Relaxed structures from a DFT study of Sn on Ga's site next to a vacancy of Zn in InGaZnO4 (P2/m)

They can include metastable forms and reference structures, such as a clean host or a free molecule. Learned potentials proposed many of the starting structures, and made any amorphous part.

A periodic cell (Ga23In24O96SnZn23, charge -1), relaxed in HSE06:
167
Lattice="-9.4983 3.2922 -8.6329 -2.0037 -9.8765 8.6329 -7.7547 6.5843 8.6329" pbc="T T T"
O -11.456 4.958 -5.426
O -8.607 3.314 -5.291
In -10.489 -0.029 -4.376
In -7.626 1.636 -4.348
In -10.496 3.31 -4.273
O -6.649 -0.008 -3.331
O -12.403 3.295 -3.305
O -9.549 -1.653 -3.213
O -9.56 1.63 -3.212
Ga -9.557 -1.647 -1.275
Zn -12.435 -0.004 -1.349
Zn -6.712 -0.003 -1.346
Ga -9.555 1.638 -1.264
Zn -12.439 3.288 -1.312
Zn -6.691 3.281 -1.319
Zn -12.455 6.595 -1.306
Ga -15.305 8.221 -1.262
Ga -3.797 1.63 -1.243
Ga -9.554 4.946 -1.225
O -10.463 -0.006 -1.055
O -10.456 3.288 -1.068
O -10.465 -3.288 -1.047
O -4.742 0.001 -1.034
O -7.724 -1.649 -0.934
O -13.455 1.634 -0.945
O -7.719 1.639 -0.948
O -13.444 4.928 -0.919
O -9.539 -4.905 0.938
O -9.555 -1.633 0.941
O -9.547 1.647 0.912
O -3.792 1.641 0.946
O -9.54 4.932 0.911
O -6.827 -3.29 1.047
O -3.93 -1.657 1.037
O -12.533 0.003 1.048
O -6.818 -0.002 1.036
O -12.53 3.277 1.031
O -6.793 3.281 1.02
O -15.267 4.882 0.981
O -12.537 6.588 1.048
O -15.282 8.274 1.009
O -12.534 -3.264 1.056
O -0.979 0.087 1.099
Sn -1.961 -1.659 1.157
Ga -13.451 -1.629 1.248
Ga -13.446 1.643 1.241
Ga -13.439 4.929 1.23
Zn -16.283 6.563 1.18
Ga -7.709 -4.936 1.265
Zn -10.56 -3.272 1.339
Ga -7.721 -1.643 1.255
Zn -10.558 0.013 1.345
Zn -4.868 0.035 1.343
Ga -7.714 1.645 1.257
Zn -10.557 3.286 1.329
Zn -10.505 -6.55 1.355
Zn -4.883 -3.329 1.367
O -7.708 -4.936 3.211
O -7.704 -1.651 3.2
O -13.454 -1.638 3.195
O -1.96 -1.613 3.209
O -13.463 1.641 3.183
O -7.688 1.625 3.179
O -13.436 4.935 3.179
O -7.679 4.957 3.161
O -13.431 8.234 3.199
O -10.607 -3.284 3.329
O -10.597 0.023 3.331
O -4.857 0.005 3.33
O -16.349 3.274 3.317
O -10.632 3.285 3.295
O -4.871 3.295 3.322
O -16.341 6.586 3.271
O -10.59 6.561 3.311
O -4.877 -3.29 3.354
In -6.753 -6.591 4.334
In -9.628 -4.932 4.343
In -3.87 -4.95 4.289
In -12.508 -3.277 4.335
In -6.763 -3.294 4.349
In -15.386 -1.642 4.313
In -9.631 -1.633 4.327
In -3.899 -1.644 4.348
In -12.502 0.01 4.32
In -6.76 0.007 4.324
In -15.382 1.647 4.326
In -3.887 1.656 4.329
In -12.51 3.286 4.292
In -15.377 4.941 4.271
In -9.607 4.906 4.33
In -12.501 6.583 4.29
In -9.615 1.679 4.374
In -6.778 3.293 4.366
O -8.655 -6.597 5.324
O -2.905 -6.597 5.317
O -14.41 -3.281 5.332
O -8.66 -3.287 5.337
O -2.886 -3.294 5.297
O -14.406 0.003 5.318
O -8.649 -0.008 5.327
O -14.402 3.301 5.311
O -8.65 3.303 5.258
O -17.317 1.644 5.434
O -5.793 1.639 5.444
O -11.577 1.652 5.443
O -11.573 4.941 5.411
O -5.797 -8.251 5.45
O -5.802 -4.951 5.45
O -11.559 -4.92 5.458
O -11.561 -1.634 5.45
O -5.815 -1.642 5.457
Zn -2.945 -6.581 7.296
Zn -8.697 -3.284 7.328
Zn -14.451 0.008 7.309
Zn -8.692 0.05 7.309
Zn -14.455 3.294 7.299
Ga -11.607 4.942 7.303
Zn -8.676 6.588 7.259
Ga -5.802 -4.947 7.389
Ga -11.556 -1.628 7.402
Ga -5.807 -1.642 7.403
Ga -17.311 1.648 7.375
Ga -11.555 1.652 7.379
Ga -5.805 1.663 7.386
O -6.708 -6.597 7.593
O -12.468 -3.282 7.593
O -6.71 -3.301 7.586
O -18.212 0.003 7.6
O -12.489 0.005 7.602
O -6.708 0.004 7.593
O -12.477 3.301 7.591
O -3.959 -8.22 7.725
O -9.71 -4.943 7.695
O -3.959 -4.934 7.705
O -15.46 -1.623 7.725
O -9.714 -1.644 7.708
O -15.474 1.651 7.691
O -6.562 3.3 7.69
O -9.8 1.527 7.816
O -9.834 5.102 7.772
O -5.784 -1.664 9.547
O -5.793 -4.949 9.565
O -11.549 -1.648 9.567
O -8.785 -3.301 9.654
O -14.553 0.016 9.695
O -8.768 -0.047 9.733
O -11.606 1.658 9.652
Ga -9.728 1.59 9.776
O -8.771 3.215 9.826
Ga -3.956 -8.177 9.891
Ga -9.698 -4.944 9.873
Ga -9.701 -1.659 9.865
Ga -15.453 -1.637 9.875
Zn -6.825 -6.586 9.971
Zn -12.562 -3.296 9.959
Zn -6.812 -3.298 9.951
Zn -12.576 -0.004 9.959
Zn -6.809 -0.02 9.957
O -9.714 -1.668 11.817
O -9.723 1.613 11.814
O -6.848 -3.286 11.933
O -12.622 -0.021 11.956
In -8.754 -3.297 12.928
In -11.632 -1.659 12.939
In -8.765 -0.007 12.915
O -10.651 -3.289 13.94
O -7.795 -4.916 14.066

A periodic cell (Ga23In24O96SnZn23, charge -1), relaxed in DD-r2SCAN (24.7% exact exchange):
167
Lattice="-9.4467 3.2725 -8.5453 -1.9887 -9.8174 8.5453 -7.7065 6.545 8.5453" pbc="T T T"
O -11.39 4.928 -5.374
O -8.56 3.295 -5.242
In -10.43 -0.028 -4.331
In -7.583 1.628 -4.304
In -10.437 3.292 -4.227
O -6.611 -0.007 -3.294
O -12.333 3.276 -3.268
O -9.496 -1.642 -3.177
O -9.506 1.62 -3.177
Ga -9.504 -1.635 -1.253
Zn -12.362 -0.004 -1.326
Zn -6.672 -0.001 -1.324
Zn -12.366 3.27 -1.29
Zn -6.651 3.263 -1.297
Zn -12.383 6.556 -1.286
Ga -9.501 1.63 -1.245
Ga -3.776 1.622 -1.225
Ga -9.5 4.917 -1.208
Ga -15.221 8.173 -1.24
O -10.395 3.27 -1.056
O -10.405 -3.267 -1.033
O -10.403 -0.004 -1.04
O -4.715 0.003 -1.018
O -7.681 -1.637 -0.925
O -13.379 1.625 -0.937
O -7.675 1.631 -0.939
O -13.369 4.9 -0.911
O -9.481 -4.874 0.928
O -9.498 -1.621 0.93
O -9.49 1.639 0.902
O -3.767 1.633 0.937
O -9.483 4.903 0.903
O -6.788 -3.269 1.032
O -12.461 -3.243 1.041
O -3.902 -1.645 1.019
O -12.46 0.005 1.034
O -6.779 0.001 1.023
O -12.456 3.258 1.017
O -6.753 3.262 1.006
O -15.177 4.853 0.97
O -12.464 6.549 1.034
O -15.193 8.224 0.997
Sn -1.943 -1.65 1.141
O -0.973 0.088 1.081
Ga -7.661 -4.906 1.244
Ga -13.371 -1.618 1.229
Ga -7.673 -1.631 1.234
Ga -13.366 1.634 1.223
Ga -7.668 1.637 1.241
Ga -13.358 4.9 1.212
Zn -16.189 6.523 1.169
Zn -10.446 -6.509 1.331
Zn -10.5 -3.251 1.316
Zn -4.854 -3.308 1.34
Zn -10.498 0.015 1.324
Zn -4.84 0.036 1.318
Zn -10.496 3.268 1.311
O -13.383 1.632 3.148
O -7.643 1.619 3.147
O -13.356 4.906 3.144
O -7.634 4.925 3.131
O -7.661 -4.906 3.174
O -13.374 -1.627 3.159
O -7.658 -1.641 3.162
O -1.947 -1.602 3.177
O -16.244 6.547 3.235
O -13.352 8.186 3.162
O -10.544 -3.263 3.29
O -4.846 -3.269 3.313
O -10.534 0.025 3.294
O -4.826 0.005 3.29
O -16.253 3.254 3.28
O -10.566 3.266 3.262
O -4.844 3.276 3.287
O -10.527 6.521 3.274
In -3.847 -4.919 4.245
In -12.436 3.267 4.25
In -15.286 4.911 4.228
In -12.427 6.544 4.245
In -6.712 -6.551 4.289
In -9.571 -4.901 4.298
In -12.434 -3.257 4.291
In -6.722 -3.273 4.301
In -15.295 -1.632 4.27
In -9.574 -1.622 4.282
In -3.874 -1.634 4.305
In -12.428 0.011 4.276
In -6.719 0.007 4.278
In -15.291 1.637 4.283
In -3.863 1.646 4.284
In -9.558 1.669 4.339
In -6.737 3.274 4.331
In -9.551 4.878 4.294
O -2.866 -3.275 5.247
O -8.599 3.285 5.218
O -8.603 -6.556 5.273
O -2.887 -6.556 5.266
O -14.324 -3.261 5.281
O -8.607 -3.266 5.284
O -14.32 0.003 5.269
O -8.596 -0.011 5.277
O -14.317 3.282 5.262
O -5.762 -8.201 5.397
O -11.49 -4.889 5.405
O -5.766 -4.92 5.396
O -11.492 -1.623 5.398
O -5.78 -1.633 5.403
O -17.215 1.635 5.383
O -11.511 1.643 5.392
O -5.757 1.626 5.392
O -11.508 4.913 5.36
Zn -2.923 -6.54 7.23
Zn -14.362 0.008 7.243
Zn -8.635 0.049 7.244
Zn -14.368 3.275 7.234
Ga -11.54 4.912 7.238
Zn -8.619 6.553 7.193
Ga -5.767 -4.918 7.32
Zn -8.642 -3.264 7.259
Ga -11.487 -1.618 7.332
Ga -5.772 -1.633 7.332
Ga -17.21 1.64 7.308
Ga -11.486 1.644 7.314
Ga -5.772 1.651 7.318
O -6.666 -6.557 7.518
O -12.393 -3.261 7.519
O -6.668 -3.281 7.512
O -18.103 0.005 7.529
O -12.412 0.006 7.531
O -6.665 0.002 7.521
O -12.404 3.281 7.521
O -3.934 -8.17 7.646
O -9.652 -4.912 7.614
O -3.935 -4.903 7.626
O -15.37 -1.614 7.646
O -9.656 -1.633 7.628
O -15.382 1.642 7.613
O -6.525 3.28 7.609
O -9.737 1.522 7.731
O -9.772 5.07 7.683
O -5.755 -4.919 9.469
O -5.745 -1.655 9.452
O -11.476 -1.638 9.472
O -8.731 -3.282 9.555
O -14.465 0.016 9.592
O -8.713 -0.047 9.629
O -11.53 1.649 9.552
Ga -9.662 1.581 9.678
O -8.714 3.193 9.728
Ga -3.927 -8.127 9.785
Ga -9.637 -4.915 9.77
Zn -6.77 -3.279 9.842
Ga -15.358 -1.628 9.768
Ga -9.639 -1.649 9.759
Zn -12.5 -0.004 9.848
Zn -6.766 -0.02 9.848
Zn -6.784 -6.546 9.864
Zn -12.486 -3.277 9.85
O -9.652 -1.657 11.694
O -9.662 1.603 11.691
O -6.804 -3.266 11.809
O -12.544 -0.019 11.829
In -8.698 -3.277 12.797
In -11.56 -1.648 12.805
In -8.709 -0.008 12.786
O -10.582 -3.265 13.801
O -7.744 -4.884 13.928

A periodic cell (Ga23In24O96SnZn23, charge -1), relaxed in r2SCAN:
167
Lattice="-9.5138 3.2959 -8.5977 -2.0024 -9.8877 8.5977 -7.7605 6.5918 8.5977" pbc="T T T"
O -11.471 4.963 -5.411
O -8.621 3.317 -5.282
In -10.504 -0.029 -4.361
In -7.637 1.64 -4.328
In -10.51 3.316 -4.253
O -6.659 -0.007 -3.306
O -12.421 3.3 -3.281
O -9.563 -1.653 -3.194
O -9.574 1.63 -3.194
Ga -9.573 -1.646 -1.256
Zn -12.449 -0.002 -1.331
Zn -6.721 0 -1.329
Zn -12.454 3.294 -1.294
Zn -6.699 3.287 -1.302
Zn -12.469 6.602 -1.292
Ga -9.57 1.642 -1.249
Ga -3.805 1.636 -1.229
Ga -9.568 4.952 -1.212
Ga -15.329 8.228 -1.24
O -10.474 3.294 -1.059
O -10.483 -3.29 -1.034
O -10.482 -0.003 -1.041
O -4.755 0.007 -1.019
O -7.732 -1.649 -0.928
O -13.472 1.637 -0.94
O -7.728 1.643 -0.942
O -13.461 4.936 -0.915
O -9.551 -4.908 0.93
O -9.568 -1.632 0.932
O -3.797 1.646 0.939
O -9.561 1.651 0.906
O -9.553 4.937 0.908
O -12.543 -3.265 1.042
O -6.829 -3.293 1.032
O -3.936 -1.658 1.005
O -12.542 0.005 1.035
O -6.822 0 1.024
O -12.538 3.282 1.018
O -6.795 3.286 1.006
O -15.286 4.888 0.972
O -12.546 6.595 1.037
O -15.301 8.282 0.996
Sn -1.954 -1.663 1.142
O -0.971 0.092 1.079
Ga -7.714 -4.941 1.246
Ga -13.464 -1.629 1.233
Ga -7.727 -1.643 1.237
Ga -13.459 1.645 1.227
Ga -7.721 1.649 1.243
Ga -13.451 4.935 1.218
Zn -16.301 6.57 1.177
Zn -10.516 -6.557 1.336
Zn -10.574 -3.274 1.32
Zn -4.887 -3.333 1.343
Zn -10.571 0.016 1.33
Zn -4.872 0.037 1.321
Zn -10.57 3.291 1.32
O -7.69 4.96 3.149
O -7.715 -4.942 3.189
O -7.712 -1.652 3.178
O -13.47 -1.638 3.175
O -1.964 -1.612 3.195
O -13.478 1.644 3.165
O -7.699 1.631 3.163
O -13.451 4.94 3.162
O -16.356 6.594 3.246
O -13.447 8.244 3.179
O -10.618 -3.287 3.302
O -4.878 -3.291 3.324
O -10.607 0.026 3.308
O -4.859 0.003 3.302
O -16.368 3.278 3.293
O -10.641 3.29 3.279
O -4.879 3.3 3.3
O -10.601 6.566 3.29
In -6.759 -6.598 4.315
In -3.875 -4.954 4.273
In -9.638 -4.937 4.323
In -12.521 -3.28 4.315
In -6.769 -3.296 4.325
In -15.403 -1.644 4.297
In -9.641 -1.634 4.308
In -3.902 -1.645 4.334
In -12.515 0.011 4.302
In -6.766 0.008 4.302
In -15.399 1.648 4.308
In -3.89 1.658 4.31
In -12.523 3.29 4.281
In -15.394 4.946 4.256
In -9.619 4.912 4.327
In -12.514 6.59 4.275
In -9.625 1.681 4.367
In -6.787 3.297 4.357
O -8.664 -6.602 5.313
O -2.907 -6.603 5.306
O -14.425 -3.285 5.319
O -8.668 -3.29 5.323
O -2.886 -3.298 5.286
O -14.421 0.003 5.307
O -8.655 -0.011 5.316
O -14.42 3.305 5.301
O -8.659 3.307 5.267
O -5.802 -8.258 5.433
O -5.806 -4.954 5.432
O -11.569 -4.923 5.44
O -11.572 -1.636 5.433
O -5.821 -1.644 5.438
O -17.335 1.647 5.419
O -5.797 1.637 5.428
O -11.591 1.653 5.43
O -11.589 4.948 5.401
Zn -8.68 6.604 7.242
Zn -2.944 -6.585 7.278
Zn -8.704 -3.287 7.306
Zn -14.463 0.007 7.29
Zn -8.698 0.05 7.291
Zn -14.47 3.298 7.281
Ga -11.623 4.948 7.296
Ga -5.809 -4.951 7.369
Ga -11.569 -1.631 7.38
Ga -5.815 -1.643 7.38
Ga -17.332 1.651 7.357
Ga -11.566 1.654 7.366
Ga -5.814 1.665 7.368
O -6.719 -6.601 7.569
O -12.486 -3.286 7.571
O -6.721 -3.303 7.563
O -18.235 0.004 7.58
O -12.505 0.003 7.583
O -6.718 0.003 7.572
O -12.498 3.302 7.569
O -3.959 -8.226 7.695
O -9.718 -4.947 7.665
O -3.96 -4.936 7.675
O -15.474 -1.627 7.694
O -9.721 -1.645 7.677
O -15.487 1.652 7.665
O -6.585 3.302 7.66
O -9.831 5.099 7.717
O -9.798 1.54 7.774
O -5.798 -4.954 9.524
O -11.559 -1.651 9.529
O -5.788 -1.666 9.509
O -8.787 -3.306 9.609
O -14.561 0.016 9.647
O -11.614 1.66 9.6
O -8.769 -0.047 9.683
Ga -9.729 1.592 9.736
Ga -3.953 -8.184 9.84
Ga -9.704 -4.949 9.828
Ga -9.705 -1.661 9.816
Ga -15.463 -1.64 9.826
O -8.766 3.212 9.79
Zn -6.831 -6.592 9.922
Zn -12.573 -3.301 9.91
Zn -6.817 -3.302 9.899
Zn -12.587 -0.005 9.905
Zn -6.813 -0.02 9.905
O -9.72 -1.668 11.764
O -9.732 1.612 11.758
O -6.851 -3.29 11.875
O -12.631 -0.019 11.893
In -8.759 -3.301 12.877
In -11.641 -1.66 12.884
In -8.77 -0.008 12.866
O -10.656 -3.288 13.893
O -7.798 -4.92 14.018
